Relaxed structures from a DFT study of the aqueous equilibrium [Co(C2H6O7P2)(H2O)4] ⇌ [Co(C2H5O7P2)(H2O)4]⁻ + H⁺; ligand, in any protonation state: 1-hydroxyethane-1,1-diphosphonate

They can include metastable forms and fragments. Learned potentials proposed many of the starting structures.

A dissolved species (2 C, 1 Co, 16 H, 12 O and 2 P atoms, quartet), relaxed in B3LYP-D4 in a continuum of water:
33
pbc="F F F"
Co 0.821 1.26 1.33
O 1.203 -0.169 -0.063
P 0.888 -0.498 -1.512
O 0.038 0.702 -2.175
O 2.056 -0.781 -2.397
C -0.297 -1.932 -1.475
C -0.701 -2.328 -2.894
O 0.383 -3.05 -0.888
P -1.762 -1.492 -0.424
O -2.173 -0.076 -0.77
O -1.437 -1.818 1.006
O -2.94 -2.514 -0.833
H 0.194 -2.542 -3.495
H -1.264 -1.521 -3.383
H -1.33 -3.23 -2.868
O 2.743 0.868 2.237
O 0.742 2.806 2.823
O -1.15 1.81 0.795
O 1.592 2.762 -0.003
O 0.047 -0.283 2.572
H 0.948 2.511 3.725
H 1.209 2.669 -0.891
H 3.44 1.488 1.969
H -0.5 0.03 3.308
H -1.608 1.123 0.236
H -1.195 2.636 0.291
H 3.085 -0.011 2.007
H -0.545 -0.867 2.014
H -0.115 3.256 2.888
H -0.87 0.718 -1.785
H -3.381 -2.308 -1.674
H 0.458 -2.901 0.069
H 1.421 3.681 0.26

A dissolved species (2 C, 1 Co, 14 H, 11 O and 2 P atoms, quartet), relaxed in B3LYP-D4 in a continuum of water:
30
pbc="F F F"
Co -0.161 1.579 -0.8
O 0.845 -0.227 -1.204
P 1.498 -0.978 -0.054
O 2.385 -0.164 0.843
O 2.398 -2.173 -0.644
C 0.167 -1.867 0.887
C 0.683 -2.339 2.244
O -0.209 -3.019 0.114
P -1.311 -0.743 1.012
O -0.856 0.699 0.991
O -2.262 -1.177 -0.073
O -1.948 -0.946 2.47
H -0.088 -2.938 2.749
H 0.942 -1.485 2.884
H 1.581 -2.961 2.112
O 0.615 2.458 -2.585
O -1.186 3.421 -0.471
O -1.945 0.891 -1.775
O 1.536 2.305 0.271
H 1.886 -2.826 -1.153
H -0.968 -2.767 -0.444
H -2.378 -1.808 2.609
H -0.039 2.73 -3.249
H 1.234 1.876 -3.056
H -1.963 3.346 0.106
H -0.638 4.118 -0.075
H -1.808 0.646 -2.704
H -2.194 0.054 -1.304
H 2.165 2.813 -0.265
H 2.016 1.483 0.563

A dissolved species (2 C, 1 Co, 12 H, 10 O and 2 P atoms, quartet), relaxed in B3LYP-D4 in a continuum of water:
27
pbc="F F F"
Co 1.172 0.824 -0.322
O 0.184 1.2 1.458
P -0.861 0.179 1.907
O -2.27 0.899 2.155
O -0.526 -0.646 3.103
C -1.111 -0.857 0.38
C -1.952 -2.1 0.618
O 0.229 -1.188 -0.078
P -1.765 0.24 -0.968
O -2.949 0.992 -0.445
O -0.559 1.021 -1.461
O -2.295 -0.716 -2.141
H -2.015 -2.704 -0.299
H -2.97 -1.819 0.925
H -1.507 -2.71 1.418
O 2.961 0.607 0.87
O 1.795 2.819 -0.651
O 2.285 0.039 -1.921
H -2.697 1.145 1.29
H 0.647 -1.821 0.532
H -1.594 -1.107 -2.691
H 2.733 0.51 1.809
H 3.499 -0.172 0.657
H 1.535 3.202 -1.504
H 2.749 2.983 -0.571
H 3.253 0.025 -1.845
H 2.028 -0.846 -2.227

A dissolved species (2 C, 1 Co, 14 H, 11 O and 2 P atoms, quartet), relaxed in B3LYP-D4 in a continuum of water:
30
pbc="F F F"
Co -1.579 0.637 -0.33
O -0.057 1.336 0.927
P 0.779 0.313 1.677
O 0.028 -0.774 2.394
O 1.653 1.186 2.707
C 2.021 -0.423 0.499
C 2.611 -1.708 1.079
O 3.093 0.504 0.291
P 1.164 -0.688 -1.132
O -0.306 -0.961 -0.876
O 1.502 0.491 -2.002
O 1.829 -1.976 -1.818
H 3.406 -2.08 0.418
H 3.044 -1.514 2.072
H 1.842 -2.485 1.182
O -2.379 -0.59 1.24
O -2.895 2.219 0.205
O -0.774 1.913 -1.856
O -3.135 -0.116 -1.596
H 2.136 0.661 3.368
H 2.835 1.11 -0.426
H 1.542 -2.832 -1.455
H -1.575 -0.824 1.777
H -2.749 -1.43 0.927
H -3.839 2.042 0.064
H -2.719 3.064 -0.24
H -1.277 1.907 -2.685
H 0.111 1.515 -2.069
H -3.396 0.468 -2.327
H -2.918 -0.965 -2.013

A dissolved species (2 C, 1 Co, 16 H, 12 O and 2 P atoms, quartet), relaxed in B3LYP-D4 in a continuum of water:
33
pbc="F F F"
Co 1.096 1.266 1.14
O -2.261 0.924 -0.554
P -2.294 -0.568 -0.341
O -2.049 -1.109 1.04
O -3.741 -1.136 -0.779
C -1.111 -1.34 -1.542
C -1.394 -2.826 -1.754
O -1.284 -0.679 -2.806
P 0.644 -1.1 -0.981
O 0.851 0.375 -0.697
O 1.511 -1.367 -2.315
O 1.031 -2.055 0.111
H -2.389 -2.956 -2.202
H -0.647 -3.267 -2.433
H -1.362 -3.37 -0.801
O -0.197 0.16 2.387
O 2.443 2.614 0.108
O 2.53 -0.279 1.649
O 1.797 2.318 2.868
O -0.555 2.528 0.717
H -1.222 1.966 0.224
H -4.1 -0.727 -1.585
H -1.273 0.282 -2.662
H 1.583 -2.304 -2.565
H 0.273 -0.489 2.933
H -0.913 -0.352 1.905
H 2.559 3.49 0.509
H 2.176 2.785 -0.81
H 2.167 -1.068 1.177
H 3.419 -0.143 1.286
H 1.536 1.914 3.711
H 1.519 3.246 2.931
H -0.345 3.269 0.129

A dissolved species (2 C, 1 Co, 14 H, 11 O and 2 P atoms, quartet), relaxed in B3LYP-D4 in a continuum of water:
30
pbc="F F F"
Co -0.163 -1.143 1.249
O 0.766 -1.62 -0.561
P 0.13 -0.891 -1.74
O -1.229 -1.397 -2.132
O 1.084 -0.882 -3.006
C 0.036 0.881 -1.171
C -0.902 1.705 -2.048
O -0.518 0.733 0.16
P 1.75 1.632 -1.09
O 2.505 1.159 -2.306
O 1.54 3.217 -1.309
O 2.343 1.405 0.272
H -0.488 1.814 -3.061
H -1.039 2.709 -1.621
H -1.881 1.21 -2.119
O -1.237 -0.434 2.944
O -1.973 -1.969 0.422
O 1.594 -0.357 2.029
O 0.179 -2.996 2.212
H 1.54 0.046 2.909
H 0.12 -2.985 3.182
H -2.787 -1.537 0.726
H -2.148 -0.757 3.041
H 1.253 3.693 -0.511
H -1.932 -1.823 -0.558
H -0.407 -3.715 1.924
H -0.554 1.584 0.627
H -1.294 0.532 3.032
H 1.921 0.354 1.398
H 1.791 -0.167 -2.895

A dissolved species (2 C, 1 Co, 16 H, 12 O and 2 P atoms, quartet), relaxed in B3LYP-D4 in a continuum of water:
33
pbc="F F F"
Co 1.177 1.227 1.12
O -2.177 1.07 -0.746
P -2.341 -0.392 -0.407
O -2.213 -0.814 1.027
O -3.806 -0.883 -0.881
C -1.168 -1.334 -1.499
C -1.576 -2.799 -1.653
O -1.222 -0.729 -2.801
P 0.576 -1.231 -0.866
O 0.926 0.232 -0.669
O 1.473 -1.684 -2.127
O 0.789 -2.152 0.3
H -0.84 -3.343 -2.264
H -1.646 -3.29 -0.673
H -2.554 -2.863 -2.15
O 0.131 -0.286 2.218
O 2.352 2.693 0.059
O 2.929 0.066 1.616
O 1.659 2.356 2.873
O -0.558 2.38 0.851
H -1.199 1.929 0.222
H -4.075 -0.541 -1.751
H -1.154 0.235 -2.698
H 1.464 -2.641 -2.297
H 0.499 -1.112 1.831
H -0.811 -0.345 1.904
H 2.491 3.528 0.534
H 1.978 2.947 -0.8
H 2.838 -0.858 1.329
H 3.743 0.385 1.193
H 1.613 1.849 3.7
H 1.097 3.134 3.017
H -0.394 3.264 0.489

A dissolved species (2 C, 1 Co, 14 H, 11 O and 2 P atoms, quartet), relaxed in B3LYP-D4 in a continuum of water:
30
pbc="F F F"
Co -0.49 -1.526 -0.594
O 1.174 -0.243 -0.791
P 1.689 0.503 0.422
O 1.878 -0.29 1.688
O 3.065 1.168 -0.067
C 0.515 1.883 0.843
C 0.92 3.228 0.244
O 0.464 2.014 2.273
P -1.181 1.389 0.273
O -1.385 -0.078 0.625
O -1.434 1.768 -1.158
O -2.16 2.291 1.175
H 0.167 3.993 0.488
H 1.009 3.161 -0.848
H 1.888 3.544 0.659
O -2.208 -2.785 -0.436
O 0.461 -3.017 -1.786
O -1.226 -0.604 -2.383
O 0.294 -2.416 1.194
H 3.57 1.616 0.633
H 0.731 1.16 2.659
H -2.009 2.191 2.132
H -2.405 -3.09 0.465
H -2.209 -3.585 -0.986
H 0.557 -2.784 -2.723
H 0.051 -3.897 -1.777
H -2.078 -0.948 -2.693
H -1.391 0.338 -2.106
H 0.798 -3.23 1.038
H 0.947 -1.753 1.539

A dissolved species (2 C, 1 Co, 16 H, 12 O and 2 P atoms, quartet), relaxed in B3LYP-D4 in a continuum of water:
33
pbc="F F F"
Co -0.474 1.492 1.28
O -1.086 -2.141 -2.887
P 0.148 -1.17 -2.666
O -0.418 0.289 -2.39
O 1.07 -1.167 -3.825
C 0.852 -1.706 -1.047
C 1.44 -3.114 -1.143
O 1.861 -0.767 -0.643
P -0.537 -1.624 0.211
O -0.999 -0.142 0.154
O 0.016 -1.998 1.57
O -1.602 -2.548 -0.363
H 0.687 -3.841 -1.473
H 1.82 -3.423 -0.158
H 2.275 -3.128 -1.861
O -1.581 2.756 -0.069
O -0.013 3.273 2.364
O -2.265 1.299 2.446
O 0.539 0.297 2.714
O 1.364 1.722 0.241
H -1.482 -2.401 -1.985
H -0.77 0.348 -1.45
H 2.658 -0.887 -1.186
H -2.043 2.253 -0.759
H -1.046 3.41 -0.547
H 0.916 3.55 2.314
H -0.53 4.058 2.118
H -2.989 1.888 2.178
H -2.638 0.404 2.408
H 0.42 -0.645 2.381
H 1.496 0.453 2.732
H 1.578 0.848 -0.176
H 1.334 2.364 -0.484

A dissolved species (2 C, 1 Co, 14 H, 11 O and 2 P atoms, quartet), relaxed in B3LYP-D4 in a continuum of water:
30
pbc="F F F"
Co -0.44 -1.508 -0.779
O 1.239 -0.23 -0.825
P 1.723 0.454 0.435
O 1.878 -0.404 1.663
O 3.113 1.137 0.014
C 0.545 1.819 0.897
C 0.969 3.187 0.371
O 0.469 1.882 2.33
P -1.144 1.365 0.271
O -1.359 -0.12 0.519
O -1.376 1.839 -1.135
O -2.132 2.211 1.216
H 0.214 3.944 0.633
H 1.081 3.171 -0.722
H 1.929 3.478 0.821
O -2.166 -2.768 -0.744
O 0.482 -2.91 -2.091
O -1.238 -0.478 -2.465
O 0.455 -2.556 0.871
H 3.614 1.528 0.75
H 0.726 1.01 2.681
H -1.984 2.062 2.167
H -2.929 -2.375 -0.289
H -2.042 -3.639 -0.334
H -0.117 -3.537 -2.528
H 1.172 -3.455 -1.68
H -2.099 -0.804 -2.768
H -1.388 0.452 -2.141
H 1.002 -1.88 1.348
H -0.196 -2.877 1.515

A dissolved species (2 C, 1 Co, 16 H, 12 O and 2 P atoms, quartet), relaxed in B3LYP-D4 in a continuum of water:
33
pbc="F F F"
Co 0.894 -1.944 0.204
O -1.226 4.018 1.028
P -1.933 3.069 -0.028
O -2.997 2.178 0.741
O -2.567 3.84 -1.123
C -0.614 1.876 -0.513
C 0.533 2.566 -1.249
O -1.215 0.859 -1.336
P -0.041 1.055 1.072
O 1.04 0.044 0.704
O -1.309 0.379 1.628
O 0.448 2.211 1.931
H 1.305 1.825 -1.501
H 0.99 3.352 -0.632
H 0.167 3.023 -2.181
O 1.688 -2.479 2.127
O 0.851 -4.008 -0.33
O 2.904 -1.854 -0.545
O 0.166 -1.447 -1.74
O -1.06 -2.148 1.017
H -0.535 3.489 1.551
H -2.534 1.408 1.211
H -1.455 1.244 -2.196
H 1.042 -2.906 2.713
H 2.003 -1.704 2.62
H 0.857 -4.2 -1.282
H 0.104 -4.513 0.031
H 2.966 -1.908 -1.513
H 3.353 -1.027 -0.308
H -0.472 -2.087 -2.09
H -0.33 -0.592 -1.662
H -1.722 -2.411 0.36
H -1.3 -1.209 1.291

A dissolved species with 12 outer waters (2 C, 1 Co, 38 H, 23 O and 2 P atoms, quartet), relaxed in B3LYP-D4 in a continuum of water:
66
pbc="F F F"
Co -0.985 0.446 -0.171
O 0.383 0.871 1.362
P 1.219 -0.254 1.98
O 0.472 -1.529 2.284
O 1.877 0.275 3.317
C 2.628 -0.586 0.827
C 3.375 -1.856 1.228
O 3.546 0.514 0.919
P 1.957 -0.638 -0.913
O 0.468 -0.975 -0.852
O 2.306 0.685 -1.54
O 2.713 -1.791 -1.691
H 4.253 -1.989 0.581
H 3.716 -1.779 2.271
H 2.735 -2.742 1.136
O -1.856 -1.145 0.997
O -2.271 1.948 0.603
O -0.133 1.853 -1.565
O -2.489 -0.051 -1.646
H 2.029 1.284 3.375
H 3.291 1.173 0.248
H 2.403 -2.733 -1.489
H -1.087 -1.483 1.521
H -2.17 -1.871 0.412
H -3.053 2.127 0.028
H -1.827 2.813 0.796
H -0.489 1.635 -2.456
H 0.822 1.598 -1.618
H -2.129 0.119 -2.553
H -2.718 -1.008 -1.593
O -1.181 0.729 -3.868
H -1.59 1.106 -4.661
H -0.566 0.011 -4.178
O -0.411 -2.937 -2.438
H -0.106 -2.208 -1.835
H 0.227 -3.652 -2.253
O 1.571 3.226 0.775
H 1.193 2.315 0.874
H 2.005 3.237 -0.091
O 0.457 -1.327 -4.513
H 1.364 -1.102 -4.253
H 0.165 -1.988 -3.839
O -0.904 4.177 1.323
H 0.016 4 1.002
H -1.145 5.056 0.994
O 2.193 2.839 3.476
H 2.235 3.102 2.532
H 1.298 3.156 3.758
O 0.38 -3.979 1.085
H 0.466 -3.084 1.497
H -0.552 -4.041 0.825
O -4.388 1.874 -1.111
H -4.422 2.517 -1.836
H -3.846 1.126 -1.455
O -2.726 -2.73 -1.063
H -1.954 -3.03 -1.607
H -3.434 -3.379 -1.19
O 1.803 -4.193 -1.188
H 1.326 -4.154 -0.313
H 2.445 -4.915 -1.12
O -0.391 3.634 4
H -0.655 3.916 3.093
H -0.498 4.424 4.552
O -3.346 0.473 2.76
H -3.056 1.191 2.162
H -2.96 -0.302 2.307

A dissolved species with 12 outer waters (2 C, 1 Co, 40 H, 24 O and 2 P atoms, quartet), relaxed in B3LYP-D4 in a continuum of water:
69
pbc="F F F"
Co 0.695 1.12 0.825
O 1.216 -0.621 -0.187
P 1.265 -1.126 -1.62
O 0.877 0.082 -2.606
O 2.594 -1.676 -2.048
C -0.085 -2.385 -1.833
C -0.182 -2.788 -3.307
O 0.239 -3.554 -1.092
P -1.663 -1.616 -1.244
O -1.705 -0.211 -1.848
O -1.755 -1.68 0.262
O -2.805 -2.51 -1.896
H 0.797 -3.142 -3.661
H -0.498 -1.945 -3.936
H -0.911 -3.602 -3.417
O 2.334 0.829 2.222
O 0.474 2.991 1.847
O -1.114 1.72 -0.167
O 1.796 2.221 -0.706
O -0.391 -0.208 2.056
H 0.582 2.879 2.819
H 1.705 1.692 -1.521
H 3.142 1.174 1.757
H -0.972 0.214 2.726
H -1.405 1.012 -0.805
H -1.847 1.819 0.492
H 2.496 -0.142 2.278
H -0.957 -0.743 1.443
H -0.391 3.408 1.716
H -0.094 0.265 -2.524
H -3.731 -2.149 -1.683
H 0.262 -3.402 -0.114
H 1.281 3.045 -0.897
O 1.022 2.038 4.336
H 1.658 1.525 3.786
H 1.54 2.479 5.025
O 4.298 1.566 0.508
H 4.466 0.656 0.165
H 3.588 1.919 -0.064
O -4.121 -0.652 1.222
H -3.263 -1.053 0.946
H -3.892 0.288 1.382
O 3.5 -1.508 -4.63
H 3.158 -1.55 -3.706
H 3.725 -0.576 -4.764
O -3.056 1.93 1.724
H -2.6 1.828 2.591
H -3.563 2.754 1.783
O 4.653 -1.078 -0.32
H 3.955 -1.304 -0.983
H 5.495 -1.297 -0.747
O -5.083 -1.338 -1.296
H -4.902 -0.537 -1.843
H -4.871 -1.047 -0.375
O 2.674 -1.863 1.693
H 3.568 -1.926 1.31
H 2.143 -1.487 0.945
O -1.629 1.306 4.001
H -2.036 0.892 4.777
H -0.736 1.608 4.283
O -4.067 0.761 -2.8
H -3.176 0.472 -2.482
H -4.193 1.647 -2.429
O -0.135 4.056 -1.253
H -0.253 4.789 -0.629
H -0.666 3.312 -0.883
O 0.45 -3.556 1.641
H -0.212 -2.924 1.963
H 1.309 -3.103 1.79

A dissolved species (2 C, 1 Co, 13 H, 11 O and 2 P atoms, charge -1, quartet), relaxed in B3LYP-D4 in a continuum of water:
29
pbc="F F F"
Co 1.454 -0.81 0.029
O -0.589 -1.269 -0.183
P -1.559 -0.412 0.619
O -1.277 -0.303 2.094
O -3.035 -1.057 0.489
C -1.723 1.232 -0.199
C -2.53 2.188 0.674
O -2.447 0.997 -1.427
P -0.027 1.91 -0.664
O 1.001 1.177 0.229
O 0.107 1.473 -2.134
O -0.012 3.405 -0.45
H -3.51 1.754 0.926
H -1.998 2.408 1.61
H -2.693 3.133 0.137
O 1.318 -0.951 2.189
O 3.568 -0.53 0.317
O 1.635 -0.625 -2.107
O 1.949 -2.897 -0.191
H -3.354 -1.086 -0.43
H -1.766 0.967 -2.129
H 1.459 -1.846 2.533
H 0.356 -0.744 2.347
H 4.066 -0.421 -0.509
H 3.782 0.255 0.847
H 1.233 -1.369 -2.579
H 1.027 0.169 -2.262
H 2.395 -3.295 0.573
H 1.17 -3.455 -0.351

A dissolved species (2 C, 1 Co, 15 H, 12 O and 2 P atoms, charge -1, quartet), relaxed in B3LYP-D4 in a continuum of water:
32
pbc="F F F"
Co 1.288 -1.261 0.001
O -1.388 1.616 -2.281
P -2.291 0.9 -1.157
O -1.946 -0.582 -1.114
O -3.728 1.236 -1.421
C -1.703 1.673 0.41
C -2.345 0.978 1.616
O -2.125 3.054 0.353
P 0.161 1.69 0.568
O 0.58 0.295 1.07
O 0.435 2.793 1.57
O 0.758 1.947 -0.832
H -1.996 1.444 2.551
H -3.44 1.076 1.569
H -2.089 -0.09 1.647
O -0.544 -2.335 0.447
O 0.456 -1.158 -1.958
O 2.779 0.147 -0.742
O 2.078 -1.923 1.92
O 2.445 -2.887 -0.746
H -1.547 3.543 0.966
H -0.46 1.769 -1.91
H -0.745 -2.35 1.396
H -1.224 -1.742 0.039
H -0.502 -0.911 -1.805
H 0.832 -0.444 -2.493
H 2.167 0.916 -0.911
H 3.151 -0.093 -1.605
H 3.041 -2.036 1.953
H 1.883 -1.22 2.562
H 2.983 -2.7 -1.533
H 3.036 -3.346 -0.128

A dissolved species (2 C, 1 Co, 11 H, 10 O and 2 P atoms, charge -1, quartet), relaxed in B3LYP-D4 in a continuum of water:
26
pbc="F F F"
Co 0.348 -0.079 1.365
O -1.089 -1.084 0.254
P -0.947 -1.29 -1.254
O -2.071 -1.993 -1.943
O 0.41 -2.116 -1.526
C -0.593 0.374 -1.97
C -1.86 1.235 -1.984
O -0.113 0.172 -3.312
P 0.766 1.162 -0.96
O 1.637 -0.021 -0.445
O 0.097 1.732 0.31
O 1.46 2.146 -1.863
H -1.622 2.256 -2.321
H -2.597 0.802 -2.677
H -2.315 1.3 -0.986
O 0.75 -1.992 2.303
O -0.991 0.28 2.985
O 2 0.664 2.469
H 1.153 -1.56 -1.167
H 0.433 0.945 -3.539
H 1.676 -2.277 2.24
H 0.244 -2.679 1.838
H -0.763 -0.166 3.817
H -1.108 1.215 3.218
H 2.309 0.14 3.225
H 2.787 0.834 1.925

A dissolved species (2 C, 1 Co, 13 H, 11 O and 2 P atoms, charge -1, quartet), relaxed in B3LYP-D4 in a continuum of water:
29
pbc="F F F"
Co 1.392 -0.831 -0.055
O -0.675 -1.219 -0.076
P -1.544 -0.303 0.777
O -1.131 -0.161 2.217
O -3.047 -0.896 0.794
C -1.722 1.321 -0.077
C -2.414 2.332 0.833
O -2.562 1.08 -1.228
P -0.051 1.919 -0.709
O 1.024 1.177 0.118
O -0.06 1.428 -2.169
O 0.035 3.418 -0.552
H -2.591 3.267 0.282
H -3.383 1.942 1.184
H -1.794 2.558 1.711
O 1.433 -0.908 2.115
O 3.517 -0.529 -0.006
O 1.383 -0.725 -2.206
O 1.766 -2.95 -0.183
H -3.454 -0.921 -0.09
H -1.947 0.999 -1.986
H 1.56 -1.802 2.469
H 0.497 -0.655 2.345
H 3.87 -0.319 0.874
H 4.061 -1.264 -0.333
H 0.901 -1.462 -2.611
H 0.798 0.092 -2.33
H 1.44 -3.373 -0.994
H 2.697 -3.217 -0.112

A dissolved species (2 C, 1 Co, 13 H, 11 O and 2 P atoms, charge -1, quartet), relaxed in B3LYP-D4 in a continuum of water:
29
pbc="F F F"
Co -0.51 -1.17 -1.042
O 1.336 -0.729 -0.124
P 1.662 0.736 0.121
O 1.561 1.638 -1.08
O 3.192 0.839 0.633
C 0.679 1.347 1.556
C 0.836 2.857 1.709
O 1.229 0.701 2.725
P -1.119 0.805 1.399
O -1.348 0.464 -0.089
O -1.152 -0.47 2.265
O -2.02 1.915 1.885
H 0.315 3.194 2.617
H 1.899 3.133 1.792
H 0.407 3.386 0.847
O -2.391 -1.651 -1.983
O -1.025 -2.438 0.59
O 0.324 -2.848 -2.083
O 0.126 0.067 -2.705
H 3.348 0.352 1.461
H 0.623 -0.043 2.92
H -2.415 -1.542 -2.947
H -3.118 -1.101 -1.646
H -1.887 -2.87 0.491
H -1.127 -1.762 1.338
H 0.848 -2.609 -2.865
H -0.32 -3.503 -2.395
H -0.614 0.525 -3.135
H 0.661 0.777 -2.254

A dissolved species (2 C, 1 Co, 11 H, 10 O and 2 P atoms, charge -1, quartet), relaxed in B3LYP-D4 in a continuum of water:
26
pbc="F F F"
Co -0.49 -0.23 -1.51
O 0.661 -1.326 -0.27
P 0.788 -1.214 1.252
O 1.892 -2.015 1.86
O -0.602 -1.651 1.927
C 0.906 0.584 1.652
C 2.206 1.169 1.092
O 0.893 0.67 3.091
P -0.588 1.494 0.994
O -0.403 1.522 -0.545
O -0.584 2.863 1.625
O -1.813 0.621 1.353
H 3.073 0.676 1.556
H 2.269 1.039 0.003
H 2.259 2.246 1.315
O 0.223 0.529 -3.298
O -2.477 -0.513 -0.939
O -0.652 -2.068 -2.683
H -1.267 -0.91 1.789
H 0.785 1.606 3.329
H 0.008 0.07 -4.126
H 0.088 1.476 -3.463
H -2.758 -1.436 -0.838
H -2.439 -0.118 -0.016
H -1.542 -2.252 -3.026
H -0.434 -2.832 -2.125

A dissolved species with 12 outer waters (2 C, 1 Co, 37 H, 23 O and 2 P atoms, charge -1, quartet), relaxed in B3LYP-D4 in a continuum of water:
65
pbc="F F F"
Co 1.122 -1.157 0.102
O -0.986 -1.366 0.016
P -1.838 -0.304 0.712
O -1.408 0.021 2.126
O -3.344 -0.802 0.795
C -1.85 1.206 -0.345
C -2.601 2.34 0.347
O -2.54 0.868 -1.569
P -0.088 1.676 -0.808
O 0.852 0.899 0.134
O 0.029 1.171 -2.254
O 0.084 3.176 -0.659
H -3.626 2.026 0.597
H -2.093 2.639 1.273
H -2.652 3.212 -0.32
O 0.973 -1.172 2.28
O 3.25 -0.973 0.415
O 1.293 -1.132 -2.033
O 1.401 -3.277 0.051
H -3.752 -1.093 -0.08
H -1.844 0.74 -2.244
H 0.955 -2.071 2.642
H 0.067 -0.791 2.425
H 3.705 -0.99 -0.465
H 3.404 -0.069 0.792
H 0.863 -1.893 -2.508
H 0.802 -0.301 -2.288
H 2.083 -3.526 0.725
H 0.602 -3.781 0.266
O 0.997 4.019 1.712
H 1.9 3.664 1.745
H 0.66 3.734 0.819
O 3.449 -3.333 1.828
H 4.238 -3.852 1.611
H 3.599 -2.448 1.423
O -1.078 4.724 -2.615
H -0.675 4.22 -1.868
H -1.045 4.075 -3.349
O -4.208 -1.419 -1.623
H -3.546 -2.132 -1.78
H -3.74 -0.6 -1.888
O -2.047 -3.188 -1.628
H -1.648 -2.564 -0.963
H -2.233 -4.006 -1.142
O 2.125 0.866 3.869
H 1.87 0.03 3.427
H 1.291 1.394 3.816
O 0.101 -3.191 -3.307
H 0.615 -4.005 -3.194
H -0.699 -3.307 -2.736
O -0.757 2.56 -4.43
H -1.599 2.168 -4.705
H -0.472 2.027 -3.642
O -2.957 -0.474 4.328
H -3.562 -1.19 4.084
H -2.422 -0.316 3.515
O -0.26 2.219 3.41
H -0.682 1.521 2.863
H 0.12 2.869 2.773
O 3.155 1.599 1.364
H 2.909 1.433 2.303
H 2.29 1.52 0.89
O 4.017 -0.995 -2.189
H 4.389 -1.824 -2.527
H 3.041 -1.073 -2.319

A dissolved species with 12 outer waters (2 C, 1 Co, 37 H, 23 O and 2 P atoms, charge -1, quartet), relaxed in B3LYP-D4 in a continuum of water:
65
pbc="F F F"
Co 0.878 -1.619 0.005
O -1.207 -2.052 -0.052
P -2.151 -1.24 0.829
O -1.707 -1.09 2.262
O -3.577 -1.943 0.865
C -2.392 0.396 0.008
C -3.183 1.338 0.911
O -3.137 0.169 -1.211
P -0.74 1.122 -0.525
O 0.38 0.429 0.291
O -0.664 0.738 -2.009
O -0.777 2.619 -0.287
H -4.138 0.879 1.207
H -2.614 1.575 1.819
H -3.392 2.276 0.378
O 0.852 -1.868 2.151
O 2.964 -1.339 0.141
O 0.861 -1.442 -2.107
O 1.322 -3.73 -0.268
H -4.011 -2.12 -0.021
H -2.476 0.198 -1.936
H 0.959 -2.794 2.416
H -0.082 -1.623 2.386
H 3.292 -0.809 -0.623
H 3.19 -0.805 0.944
H 0.443 -2.201 -2.583
H 0.256 -0.665 -2.239
H 1.716 -4.155 0.509
H 0.497 -4.234 -0.464
O -1.199 -4.512 -0.998
H -1.415 -3.633 -0.588
H -1.837 -5.155 -0.656
O -1.438 0.664 4.276
H -1.643 0.012 3.56
H -1.35 0.134 5.082
O 2.801 1.951 0.16
H 2.646 2.927 0.194
H 1.915 1.526 0.192
O -0.343 -3.531 -3.412
H -0.707 -4.031 -2.645
H 0.302 -4.128 -3.82
O 0.901 1.283 2.889
H 0.647 0.938 2.001
H 0.142 1.053 3.471
O 1.518 1.794 -3.356
H 0.733 1.394 -2.912
H 2.282 1.332 -2.954
O 3.509 0.35 2.261
H 3.463 1.06 1.579
H 2.657 0.478 2.73
O 0.16 3.828 1.943
H 0.501 3.042 2.425
H -0.26 3.413 1.147
O 0.705 4.144 -2.002
H 1.13 3.439 -2.538
H 0.102 3.627 -1.409
O -4.625 -2.121 -1.566
H -4.233 -1.222 -1.65
H -5.585 -1.987 -1.588
O 2.237 4.633 0.267
H 1.533 4.47 0.94
H 1.752 4.589 -0.592
O 3.629 0.476 -1.892
H 4.554 0.602 -2.151
H 3.453 1.148 -1.181
